Relaxed surfaces of LuO2 (C2/m)

Miller indices refer to the conventional cell with roughly a = 6.7 Å, b = 3.6 Å, c = 6.0 Å, beta = 95.8°. A slab's termination, or an adsorbate's site, needn't be the most stable one. Unless it was free, the lattice is the bulk crystal's, which may come from another functional.

A (11-1) slab (6 Lu and 12 O atoms), relaxed in r2SCAN:
18
Lattice="3.825 0 0 1.6168 6.6586 0 0 0 22.6061" pbc="T T F"
O 1.227 1.872 7.74
O 4.116 4.8 8.07
Lu 3.142 2.749 8.336
O 1.616 4.631 8.717
Lu 2.869 6.595 8.695
O 3.124 0.751 9.398
O 3.35 3.283 10.457
O 2.601 6.203 10.907
Lu 1.429 4.179 11.082
Lu 3.358 1.287 11.524
O 3.802 5.921 11.7
O 1.437 2.183 12.149
O 1.663 4.715 13.208
O 3.171 0.835 13.89
Lu 3.534 5.53 13.911
Lu 1.645 2.717 14.27
O 0.671 0.666 14.536
O 3.56 3.594 14.866

A (11-1) slab with OH added as an adsorbate (1 H, 12 Lu and 25 O atoms, net moment 1 μB), relaxed in r2SCAN with the first 18 atoms held:
38
Lattice="-2.2082 6.6586 0 -7.65 0 0 0 0 22.6061" pbc="T T F"
O -6.423 1.872 6.49
O -2.598 1.872 6.49
O -7.359 4.8 6.82
O -3.534 4.8 6.82
Lu -8.333 2.749 7.086
Lu -4.508 2.749 7.086
Lu -8.606 6.595 7.445
Lu -4.781 6.595 7.445
O -6.034 4.631 7.467
O -2.209 4.631 7.467
O -4.526 0.751 8.148
O -0.701 0.751 8.148
O -8.125 3.283 9.207
O -4.3 3.283 9.207
O -8.874 6.203 9.657
O -5.049 6.203 9.657
Lu -6.221 4.179 9.832
Lu -2.396 4.179 9.832
Lu -4.293 1.3 10.225
Lu -0.493 1.281 10.242
O -7.674 5.917 10.452
O -3.845 5.914 10.453
O -6.251 2.124 10.929
O -2.381 2.219 10.87
O -5.976 4.665 11.975
O -2.13 4.723 12.007
O -4.429 0.814 12.392
O -0.802 0.836 12.688
Lu -4.099 5.438 12.701
Lu -7.878 5.483 12.741
O -3.198 0.659 13.016
Lu -2.146 2.709 13.046
Lu -5.98 2.586 13.092
O -7.866 3.524 13.626
O -4.081 3.486 13.611
O -1.101 0.497 14.02
O -6.126 0.523 14.104
H -6.968 0.46 14.576

A (11-1) slab with OH added as an adsorbate (1 H, 12 Lu and 25 O atoms, net moment 1 μB), relaxed in r2SCAN with the first 18 atoms held:
38
Lattice="-2.2082 6.6586 0 -7.65 0 0 0 0 22.6061" pbc="T T F"
O -6.423 1.872 6.49
O -2.598 1.872 6.49
O -7.359 4.8 6.82
O -3.534 4.8 6.82
Lu -8.333 2.749 7.086
Lu -4.508 2.749 7.086
Lu -8.606 6.595 7.445
Lu -4.781 6.595 7.445
O -6.034 4.631 7.467
O -2.209 4.631 7.467
O -4.526 0.751 8.148
O -0.701 0.751 8.148
O -8.125 3.283 9.207
O -4.3 3.283 9.207
O -8.874 6.203 9.657
O -5.049 6.203 9.657
Lu -6.221 4.179 9.832
Lu -2.396 4.179 9.832
Lu -4.305 1.288 10.228
Lu -0.467 1.259 10.28
O -7.681 5.927 10.476
O -3.87 5.92 10.495
O -6.22 2.164 10.905
O -2.387 2.181 10.879
O -5.983 4.673 11.901
O -2.156 4.721 12.001
O -4.485 0.894 12.556
O -0.654 0.802 12.662
Lu -7.858 5.505 12.78
Lu -4.181 5.461 12.778
Lu -6.022 2.734 13.031
Lu -2.137 2.779 12.97
O -3.217 0.763 13.06
O -6.994 0.657 13.337
O -7.925 3.538 13.632
O -4.061 3.484 13.598
O -6.038 5.539 14.336
H -6.041 5.448 15.293

A (11-1) slab with OH added as an adsorbate (1 H, 12 Lu and 25 O atoms, net moment 1 μB), relaxed in r2SCAN with the first 18 atoms held:
38
Lattice="-2.2082 6.6586 0 -7.65 0 0 0 0 22.6061" pbc="T T F"
O -6.423 1.872 6.49
O -2.598 1.872 6.49
O -7.359 4.8 6.82
O -3.534 4.8 6.82
Lu -8.333 2.749 7.086
Lu -4.508 2.749 7.086
Lu -8.606 6.595 7.445
Lu -4.781 6.595 7.445
O -6.034 4.631 7.467
O -2.209 4.631 7.467
O -4.526 0.751 8.148
O -0.701 0.751 8.148
O -8.125 3.283 9.207
O -4.3 3.283 9.207
O -8.874 6.203 9.657
O -5.049 6.203 9.657
Lu -6.221 4.179 9.832
Lu -2.396 4.179 9.832
Lu -0.479 1.29 10.23
Lu -4.293 1.261 10.28
O -7.693 5.918 10.491
O -3.856 5.926 10.474
O -6.213 2.181 10.883
O -2.397 2.167 10.901
O -2.158 4.679 11.91
O -5.979 4.726 11.996
O -0.665 0.904 12.551
O -4.491 0.806 12.668
Lu -7.997 5.468 12.764
Lu -4.039 5.516 12.768
Lu -2.196 2.734 13.028
Lu -5.961 2.779 12.972
O -7.056 0.756 13.091
O -3.17 0.66 13.327
O -7.883 3.492 13.59
O -4.098 3.55 13.625
O -2.19 5.581 14.352
H -2.179 5.832 15.28

A (11-1) slab with OH added as an adsorbate (1 H, 12 Lu and 25 O atoms, net moment 1 μB), relaxed in r2SCAN with the first 18 atoms held:
38
Lattice="-2.2082 6.6586 0 -7.65 0 0 0 0 22.6061" pbc="T T F"
O -6.423 1.872 6.49
O -2.598 1.872 6.49
O -7.359 4.8 6.82
O -3.534 4.8 6.82
Lu -8.333 2.749 7.086
Lu -4.508 2.749 7.086
Lu -8.606 6.595 7.445
Lu -4.781 6.595 7.445
O -6.034 4.631 7.467
O -2.209 4.631 7.467
O -4.526 0.751 8.148
O -0.701 0.751 8.148
O -8.125 3.283 9.207
O -4.3 3.283 9.207
O -8.874 6.203 9.657
O -5.049 6.203 9.657
Lu -6.221 4.179 9.832
Lu -2.396 4.179 9.832
Lu -0.462 1.261 10.235
Lu -4.301 1.375 10.329
O -3.829 5.934 10.429
O -7.665 5.96 10.471
O -6.3 2.159 10.895
O -2.303 2.157 10.881
O -4.137 3.302 11.785
O -5.99 4.718 12.028
O -2.063 4.737 12
O -0.654 0.814 12.645
Lu -4.043 5.481 12.606
Lu -7.902 5.511 12.715
O -4.505 0.774 12.859
Lu -5.971 2.647 12.974
Lu -2.135 2.702 12.991
O -6.987 0.655 13.305
O -3.088 0.657 13.281
O -7.879 3.529 13.627
O -3.951 3.789 14.225
H -3.916 3.948 15.173

A (11-1) slab (12 Lu and 24 O atoms), relaxed in r2SCAN with the first 18 atoms held:
36
Lattice="-2.2082 6.6586 0 -7.65 0 0 0 0 22.6061" pbc="T T F"
O -6.423 1.872 6.49
O -2.598 1.872 6.49
O -7.359 4.8 6.82
O -3.534 4.8 6.82
Lu -8.333 2.749 7.086
Lu -4.508 2.749 7.086
Lu -8.606 6.595 7.445
Lu -4.781 6.595 7.445
O -6.034 4.631 7.467
O -2.209 4.631 7.467
O -4.526 0.751 8.148
O -0.701 0.751 8.148
O -8.125 3.283 9.207
O -4.3 3.283 9.207
O -8.874 6.203 9.657
O -5.049 6.203 9.657
Lu -6.221 4.179 9.832
Lu -2.396 4.179 9.832
Lu -4.287 1.276 10.285
Lu -0.444 1.287 10.266
O -7.686 5.904 10.449
O -3.862 5.929 10.487
O -6.185 2.218 10.829
O -2.36 2.142 10.937
O -6.097 4.712 11.973
O -2.252 4.664 11.969
O -7.432 0.81 12.543
O -4.699 0.83 12.65
Lu -8.059 5.524 12.633
Lu -4.182 5.498 12.7
Lu -6.115 2.737 12.964
Lu -2.262 2.633 13.076
O -3.351 0.629 13.234
O -0.896 0.633 13.522
O -4.18 3.54 13.601
O -7.998 3.594 13.606

A (11-1) slab (12 Lu and 24 O atoms), relaxed in HSE06+D4 with the first 18 atoms held:
36
Lattice="-2.2082 6.6586 0 -7.65 0 0 0 0 22.6061" pbc="T T F"
O -6.423 1.872 6.49
O -2.598 1.872 6.49
O -7.359 4.8 6.82
O -3.534 4.8 6.82
Lu -8.333 2.749 7.086
Lu -4.508 2.749 7.086
Lu -8.606 6.595 7.445
Lu -4.781 6.595 7.445
O -6.034 4.631 7.467
O -2.209 4.631 7.467
O -4.526 0.751 8.148
O -0.701 0.751 8.148
O -8.125 3.283 9.207
O -4.3 3.283 9.207
O -8.874 6.203 9.657
O -5.049 6.203 9.657
Lu -6.221 4.179 9.832
Lu -2.396 4.179 9.832
Lu -4.293 1.289 10.268
Lu -0.468 1.289 10.268
O -7.697 5.928 10.433
O -3.872 5.928 10.433
O -6.212 2.185 10.891
O -2.387 2.185 10.891
O -6 4.717 11.952
O -2.175 4.717 11.952
O -4.462 0.833 12.629
O -0.637 0.833 12.629
Lu -7.951 5.537 12.65
Lu -4.126 5.537 12.65
Lu -6.015 2.717 13.013
Lu -2.19 2.717 13.013
O -6.999 0.666 13.285
O -3.174 0.666 13.285
O -7.926 3.6 13.599
O -4.101 3.6 13.599
